Relaxed structures from a DFT study of Cr at the (10-12)[1-210] symmetric tilt grain boundary in hcp Ru

They can include metastable forms and reference structures, such as a clean host or a free molecule. Learned potentials proposed many of the starting structures, and made any amorphous part.

A slab (1 Cr and 127 Ru atoms, net moment 0.4 μB), relaxed in r2SCAN with the first 24 atoms held:
128
Lattice="5.4082 6.3328 0 -5.4082 6.3328 0 0 0 37.48" pbc="T T F"
Ru -1.355 2.979 18.369
Ru 1.349 2.979 18.369
Ru -1.355 9.312 18.369
Ru 1.349 9.312 18.369
Ru -4.059 5.704 19.002
Ru -1.355 5.704 19.002
Ru 1.349 5.704 19.002
Ru 4.053 5.704 19.002
Ru -0.003 1.263 20.306
Ru -2.707 3.853 20.322
Ru -0.003 3.853 20.322
Ru 2.701 3.853 20.322
Ru -2.707 7.596 20.306
Ru -0.003 7.596 20.306
Ru 2.701 7.596 20.306
Ru -0.003 10.186 20.322
Ru -4.059 5.711 21.623
Ru -1.355 5.711 21.623
Ru 1.349 5.712 21.623
Ru 4.053 5.711 21.623
Ru -1.355 2.977 22.276
Ru 1.349 2.977 22.276
Ru -1.355 9.31 22.276
Ru 1.349 9.31 22.276
Ru -4.073 6.778 6.5
Ru -1.355 6.781 6.54
Ru 1.362 6.777 6.5
Ru 4.053 6.78 6.497
Ru -0.001 2.433 7.455
Ru -0.01 8.75 7.465
Ru -2.696 8.75 7.465
Ru 2.702 8.766 7.455
Ru -2.689 5.097 7.925
Ru -0.018 5.098 7.925
Ru 2.704 5.082 7.921
Ru -0.003 11.416 7.922
Cr -1.354 7.07 8.93
Ru -4.05 7.067 8.953
Ru 1.342 7.067 8.954
Ru 4.054 7.072 8.954
Ru -1.354 3.334 9.522
Ru 1.354 3.329 9.519
Ru -1.353 9.661 9.525
Ru 1.347 9.662 9.519
Ru -2.701 5.33 10.541
Ru -0.007 5.33 10.541
Ru 2.701 5.327 10.549
Ru -0.001 11.659 10.549
Ru -0.002 1.596 11.079
Ru -2.699 7.933 11.07
Ru -0.009 7.932 11.07
Ru 2.702 7.929 11.079
Ru -1.354 3.615 12.143
Ru 1.348 3.615 12.14
Ru -1.354 9.939 12.135
Ru 1.352 9.948 12.14
Ru -4.059 6.193 12.643
Ru -1.354 6.196 12.644
Ru 1.35 6.193 12.644
Ru 4.054 6.193 12.645
Ru -0.002 1.872 13.703
Ru -2.706 8.205 13.702
Ru -0.003 8.206 13.702
Ru 2.701 8.204 13.702
Ru -2.706 4.469 14.236
Ru -0.003 4.468 14.236
Ru 2.702 4.467 14.233
Ru -0.003 10.8 14.233
Ru -4.06 6.484 15.287
Ru -1.355 6.482 15.286
Ru 1.35 6.484 15.287
Ru 4.053 6.481 15.286
Ru -1.355 2.739 15.788
Ru 1.349 2.74 15.787
Ru -1.355 9.071 15.784
Ru 1.349 9.072 15.787
Ru -2.706 4.729 16.863
Ru -0.002 4.73 16.863
Ru 2.702 4.73 16.863
Ru -0.002 11.063 16.863
Ru -0.003 0.982 17.399
Ru -2.707 7.313 17.399
Ru -0.003 7.313 17.399
Ru 2.701 7.314 17.399
Ru -0.003 0.98 23.232
Ru -2.707 7.313 23.232
Ru -0.003 7.313 23.232
Ru 2.701 7.313 23.232
Ru -2.706 4.73 23.767
Ru -0.002 4.73 23.766
Ru 2.702 4.73 23.767
Ru -0.002 11.063 23.767
Ru -1.354 2.742 24.86
Ru 1.35 2.742 24.86
Ru -1.354 9.075 24.86
Ru 1.35 9.075 24.86
Ru -4.058 6.49 25.33
Ru -1.354 6.49 25.33
Ru 1.35 6.49 25.33
Ru 4.054 6.49 25.33
Ru -2.707 4.472 26.396
Ru -0.002 4.472 26.396
Ru 2.702 4.472 26.396
Ru -0.002 10.805 26.396
Ru -0.002 1.861 26.942
Ru -2.706 8.193 26.942
Ru -0.002 8.193 26.942
Ru 2.702 8.193 26.942
Ru -4.057 6.204 27.968
Ru -1.353 6.204 27.968
Ru 1.351 6.204 27.968
Ru 4.055 6.204 27.968
Ru -1.355 3.608 28.525
Ru 1.349 3.608 28.525
Ru -1.355 9.941 28.525
Ru 1.349 9.941 28.525
Ru -0.002 1.622 29.576
Ru -2.706 7.954 29.576
Ru -0.002 7.954 29.576
Ru 2.702 7.954 29.576
Ru -2.705 5.313 30.031
Ru -0.001 5.313 30.031
Ru 2.703 5.313 30.031
Ru -0.001 11.645 30.031
Ru -1.354 3.325 30.985
Ru 1.35 3.325 30.985
Ru -1.354 9.658 30.985
Ru 1.35 9.658 30.985

A slab (1 Cr and 127 Ru atoms, net moment 1.4 μB), relaxed in r2SCAN with the first 24 atoms held:
128
Lattice="5.4082 6.3328 0 -5.4082 6.3328 0 0 0 37.48" pbc="T T F"
Ru -1.355 2.979 18.369
Ru 1.349 2.979 18.369
Ru -1.355 9.312 18.369
Ru 1.349 9.312 18.369
Ru -4.059 5.704 19.002
Ru -1.355 5.704 19.002
Ru 1.349 5.704 19.002
Ru 4.053 5.704 19.002
Ru -0.003 1.263 20.306
Ru -2.707 3.853 20.322
Ru -0.003 3.853 20.322
Ru 2.701 3.853 20.322
Ru -2.707 7.596 20.306
Ru -0.003 7.596 20.306
Ru 2.701 7.596 20.306
Ru -0.003 10.186 20.322
Ru -4.059 5.711 21.623
Ru -1.355 5.711 21.623
Ru 1.349 5.712 21.623
Ru 4.053 5.711 21.623
Ru -1.355 2.977 22.276
Ru 1.349 2.977 22.276
Ru -1.355 9.31 22.276
Ru 1.349 9.31 22.276
Ru -4.052 6.788 6.49
Ru -1.353 6.788 6.49
Ru 1.352 6.79 6.489
Ru 4.059 6.789 6.489
Cr -2.702 8.775 7.39
Ru 2.706 8.768 7.448
Ru -0.021 2.445 7.452
Ru 0.024 8.778 7.451
Ru -2.703 5.084 7.926
Ru 0.005 5.076 7.913
Ru 2.706 5.111 7.932
Ru 0 11.41 7.913
Ru -4.053 7.057 8.962
Ru -1.353 7.056 8.962
Ru 1.345 7.075 8.954
Ru 4.064 7.075 8.954
Ru -1.356 3.34 9.521
Ru 1.363 3.334 9.507
Ru -1.361 9.667 9.507
Ru 1.359 9.673 9.521
Ru -2.704 5.335 10.549
Ru 0 5.337 10.545
Ru 2.705 5.322 10.537
Ru 0.001 11.669 10.545
Ru 0.002 1.598 11.073
Ru -2.704 7.933 11.066
Ru -0.002 7.93 11.073
Ru 2.704 7.931 11.078
Ru -1.35 3.615 12.144
Ru 1.351 3.616 12.138
Ru -1.351 9.949 12.138
Ru 1.349 9.948 12.144
Ru -4.057 6.198 12.649
Ru -1.352 6.198 12.649
Ru 1.351 6.196 12.645
Ru 4.056 6.196 12.645
Ru -0.002 1.875 13.7
Ru -2.705 8.205 13.697
Ru -0.001 8.209 13.7
Ru 2.703 8.203 13.697
Ru -2.705 4.469 14.237
Ru -0.001 4.47 14.236
Ru 2.703 4.466 14.229
Ru -0.002 10.803 14.236
Ru -4.058 6.485 15.286
Ru -1.354 6.484 15.286
Ru 1.351 6.485 15.287
Ru 4.053 6.485 15.287
Ru -1.354 2.74 15.787
Ru 1.35 2.74 15.786
Ru -1.354 9.073 15.786
Ru 1.35 9.073 15.787
Ru -2.706 4.728 16.862
Ru -0.001 4.73 16.863
Ru 2.703 4.73 16.861
Ru -0.002 11.063 16.863
Ru -0.003 0.981 17.398
Ru -2.707 7.313 17.398
Ru -0.003 7.313 17.398
Ru 2.701 7.313 17.397
Ru -0.003 0.98 23.232
Ru -2.707 7.313 23.232
Ru -0.003 7.313 23.232
Ru 2.701 7.313 23.232
Ru -2.706 4.73 23.767
Ru -0.002 4.73 23.767
Ru 2.702 4.73 23.767
Ru -0.002 11.063 23.767
Ru -1.354 2.743 24.86
Ru 1.35 2.743 24.86
Ru -1.354 9.075 24.86
Ru 1.35 9.075 24.86
Ru -4.058 6.49 25.331
Ru -1.354 6.49 25.331
Ru 1.35 6.49 25.331
Ru 4.054 6.49 25.331
Ru -2.706 4.472 26.396
Ru -0.002 4.472 26.396
Ru 2.702 4.472 26.396
Ru -0.002 10.805 26.396
Ru -0.002 1.861 26.943
Ru -2.706 8.194 26.943
Ru -0.002 8.194 26.943
Ru 2.702 8.194 26.943
Ru -4.057 6.204 27.969
Ru -1.353 6.204 27.969
Ru 1.351 6.205 27.969
Ru 4.055 6.204 27.969
Ru -1.355 3.608 28.525
Ru 1.349 3.608 28.525
Ru -1.355 9.941 28.525
Ru 1.349 9.941 28.525
Ru -0.002 1.622 29.576
Ru -2.706 7.955 29.576
Ru -0.002 7.955 29.576
Ru 2.702 7.955 29.576
Ru -2.705 5.313 30.031
Ru -0.001 5.313 30.031
Ru 2.703 5.313 30.031
Ru -0.001 11.646 30.031
Ru -1.354 3.325 30.986
Ru 1.35 3.325 30.985
Ru -1.354 9.658 30.985
Ru 1.35 9.658 30.986

A slab (1 Cr and 127 Ru atoms, net moment 1.5 μB), relaxed in r2SCAN with the first 24 atoms held:
128
Lattice="5.4082 6.3328 0 -5.4082 6.3328 0 0 0 37.48" pbc="T T F"
Ru -1.355 2.979 18.369
Ru 1.349 2.979 18.369
Ru -1.355 9.312 18.369
Ru 1.349 9.312 18.369
Ru -4.059 5.704 19.002
Ru -1.355 5.704 19.002
Ru 1.349 5.704 19.002
Ru 4.053 5.704 19.002
Ru -0.003 1.263 20.306
Ru -2.707 3.853 20.322
Ru -0.003 3.853 20.322
Ru 2.701 3.853 20.322
Ru -2.707 7.596 20.306
Ru -0.003 7.596 20.306
Ru 2.701 7.596 20.306
Ru -0.003 10.186 20.322
Ru -4.059 5.711 21.623
Ru -1.355 5.711 21.623
Ru 1.349 5.712 21.623
Ru 4.053 5.711 21.623
Ru -1.355 2.977 22.276
Ru 1.349 2.977 22.276
Ru -1.355 9.31 22.276
Ru 1.349 9.31 22.276
Ru -4.058 6.784 6.492
Ru -1.354 6.784 6.492
Ru 1.35 6.785 6.492
Ru 4.054 6.784 6.492
Ru 0 2.438 7.447
Ru -2.704 8.771 7.447
Ru 0 8.771 7.447
Ru 2.704 8.771 7.447
Ru -2.705 5.085 7.915
Ru -0.001 5.085 7.915
Ru 2.703 5.085 7.915
Ru -0.001 11.418 7.915
Ru -4.057 7.071 8.952
Ru -1.353 7.071 8.952
Ru 1.351 7.071 8.952
Ru 4.055 7.071 8.952
Ru -1.352 3.335 9.516
Ru 1.352 3.334 9.516
Ru -1.352 9.667 9.516
Ru 1.352 9.667 9.516
Ru -2.705 5.329 10.546
Ru -0.001 5.329 10.546
Ru 2.703 5.329 10.546
Ru -0.001 11.662 10.546
Ru -0.001 1.598 11.076
Ru -2.705 7.931 11.076
Ru -0.001 7.931 11.076
Ru 2.703 7.931 11.076
Ru -1.353 3.615 12.141
Ru 1.351 3.615 12.141
Ru -1.353 9.947 12.141
Ru 1.351 9.947 12.141
Ru -4.058 6.197 12.646
Ru -1.354 6.197 12.646
Ru 1.35 6.197 12.646
Ru 4.055 6.197 12.646
Ru -0.002 1.873 13.7
Ru -2.706 8.206 13.701
Ru -0.002 8.206 13.7
Ru 2.702 8.206 13.7
Ru -2.706 4.468 14.235
Ru -0.002 4.468 14.235
Ru 2.702 4.468 14.235
Ru -0.002 10.801 14.235
Ru -4.059 6.483 15.286
Ru -1.355 6.483 15.286
Ru 1.35 6.483 15.286
Ru 4.054 6.483 15.286
Ru -1.355 2.739 15.787
Ru 1.35 2.739 15.787
Ru -1.354 9.072 15.787
Ru 1.35 9.072 15.787
Ru -2.706 4.729 16.863
Ru -0.002 4.729 16.863
Ru 2.702 4.73 16.863
Ru -0.002 11.063 16.863
Ru -0.003 0.981 17.398
Ru -2.707 7.313 17.398
Ru -0.003 7.313 17.398
Ru 2.701 7.314 17.398
Ru -0.004 0.981 23.232
Ru -2.707 7.314 23.234
Ru -0.003 7.314 23.234
Ru 2.702 7.314 23.232
Ru -2.706 4.732 23.764
Ru -0.003 4.732 23.764
Ru 2.702 4.731 23.764
Ru -0.002 11.064 23.764
Ru -1.355 2.74 24.863
Ru 1.348 2.742 24.86
Ru -1.354 9.075 24.861
Ru 1.351 9.076 24.86
Ru -4.059 6.485 25.336
Ru -1.354 6.487 25.332
Ru 1.35 6.485 25.335
Ru 4.054 6.492 25.339
Ru -2.71 4.468 26.392
Ru 0 4.468 26.393
Ru 2.701 4.475 26.394
Ru -0.002 10.808 26.394
Ru -0.004 1.859 26.942
Ru -2.704 8.2 26.944
Ru -0.004 8.2 26.945
Ru 2.705 8.192 26.942
Ru -4.051 6.212 27.967
Ru -1.354 6.215 27.967
Ru 1.344 6.212 27.967
Ru 4.054 6.196 27.981
Ru -1.355 3.608 28.522
Ru 1.355 3.612 28.526
Ru 1.343 9.946 28.526
Ru -1.355 9.961 28.54
Ru -0.005 1.621 29.575
Ru -2.719 7.932 29.557
Ru 0.011 7.933 29.558
Ru 2.705 7.954 29.574
Ru -2.696 5.314 30.028
Ru -0.01 5.315 30.027
Ru 2.689 5.332 30.025
Ru 0.014 11.665 30.025
Ru -1.354 3.328 30.981
Ru 1.32 3.329 30.986
Ru 1.379 9.661 30.985
Cr -1.355 9.633 31.084

A slab (1 Cr and 128 Ru atoms, net moment 3.2 μB), relaxed in r2SCAN with the first 24 atoms held:
129
Lattice="5.4082 6.3328 0 -5.4082 6.3328 0 0 0 37.48" pbc="T T F"
Ru -1.355 2.979 18.369
Ru 1.349 2.979 18.369
Ru -1.355 9.312 18.369
Ru 1.349 9.312 18.369
Ru -4.059 5.704 19.002
Ru -1.355 5.704 19.002
Ru 1.349 5.704 19.002
Ru 4.053 5.704 19.002
Ru -0.003 1.263 20.306
Ru -2.707 3.853 20.322
Ru -0.003 3.853 20.322
Ru 2.701 3.853 20.322
Ru -2.707 7.596 20.306
Ru -0.003 7.596 20.306
Ru 2.701 7.596 20.306
Ru -0.003 10.186 20.322
Ru -4.059 5.711 21.623
Ru -1.355 5.711 21.623
Ru 1.349 5.712 21.623
Ru 4.053 5.711 21.623
Ru -1.355 2.977 22.276
Ru 1.349 2.977 22.276
Ru -1.355 9.31 22.276
Ru 1.349 9.31 22.276
Cr 1.353 4.125 5.897
Ru -4.056 6.783 6.475
Ru -1.346 6.792 6.482
Ru 1.353 6.799 6.477
Ru 4.051 6.791 6.482
Ru -0.001 2.442 7.435
Ru -2.699 8.776 7.434
Ru -0.003 8.785 7.449
Ru 2.71 8.785 7.448
Ru -2.705 5.091 7.91
Ru -0.023 5.075 7.899
Ru 2.73 5.076 7.898
Ru 0.003 11.423 7.91
Ru -4.055 7.068 8.941
Ru 1.353 7.077 8.942
Ru -1.348 7.066 8.963
Ru 4.053 7.066 8.963
Ru -1.348 3.335 9.518
Ru 1.353 3.331 9.512
Ru -1.355 9.667 9.518
Ru 1.353 9.669 9.515
Ru -2.706 5.334 10.547
Ru 0.002 11.667 10.547
Ru 0.002 5.334 10.556
Ru 2.703 5.334 10.556
Ru 0.001 1.597 11.069
Ru -2.705 7.93 11.07
Ru 0.002 7.929 11.073
Ru 2.702 7.93 11.074
Ru -1.353 3.614 12.14
Ru 1.351 3.614 12.139
Ru -1.352 9.947 12.14
Ru 1.351 9.947 12.139
Ru -4.057 6.196 12.649
Ru -1.354 6.197 12.647
Ru 4.056 6.197 12.647
Ru 1.351 6.199 12.652
Ru -0.002 1.874 13.699
Ru -2.704 8.207 13.699
Ru -0.001 8.206 13.699
Ru 2.703 8.206 13.699
Ru -2.706 4.468 14.235
Ru -0.001 4.469 14.236
Ru 2.702 4.469 14.236
Ru -0.001 10.801 14.235
Ru -4.058 6.485 15.287
Ru -1.354 6.484 15.286
Ru 1.35 6.483 15.288
Ru 4.054 6.484 15.286
Ru -1.354 2.74 15.786
Ru 1.35 2.74 15.786
Ru -1.354 9.073 15.786
Ru 1.35 9.073 15.787
Ru -2.706 4.731 16.863
Ru -0.002 4.73 16.863
Ru 2.703 4.73 16.863
Ru -0.001 11.063 16.863
Ru -0.003 0.981 17.398
Ru -2.706 7.314 17.398
Ru -0.002 7.314 17.398
Ru 2.702 7.314 17.398
Ru -0.003 0.98 23.232
Ru -2.707 7.313 23.232
Ru -0.003 7.313 23.232
Ru 2.701 7.313 23.232
Ru -2.706 4.73 23.767
Ru -0.002 4.73 23.767
Ru 2.702 4.73 23.766
Ru -0.002 11.063 23.766
Ru -1.354 2.743 24.86
Ru 1.35 2.743 24.86
Ru -1.354 9.075 24.86
Ru 1.35 9.075 24.86
Ru -4.058 6.49 25.331
Ru -1.354 6.491 25.33
Ru 1.35 6.491 25.33
Ru 4.054 6.49 25.33
Ru -2.706 4.472 26.396
Ru -0.002 4.472 26.396
Ru 2.702 4.472 26.396
Ru -0.002 10.805 26.396
Ru -0.002 1.861 26.943
Ru -2.706 8.194 26.943
Ru -0.002 8.194 26.943
Ru 2.702 8.194 26.943
Ru -4.057 6.204 27.969
Ru -1.353 6.204 27.969
Ru 1.351 6.205 27.969
Ru 4.055 6.204 27.969
Ru -1.355 3.608 28.525
Ru 1.35 3.608 28.525
Ru -1.355 9.941 28.525
Ru 1.349 9.941 28.525
Ru -0.002 1.622 29.576
Ru -2.706 7.955 29.576
Ru -0.002 7.955 29.576
Ru 2.702 7.955 29.576
Ru -2.705 5.313 30.031
Ru -0.001 5.313 30.031
Ru 2.703 5.313 30.031
Ru -0.001 11.646 30.031
Ru -1.354 3.325 30.985
Ru 1.35 3.325 30.985
Ru -1.354 9.658 30.985
Ru 1.35 9.658 30.985
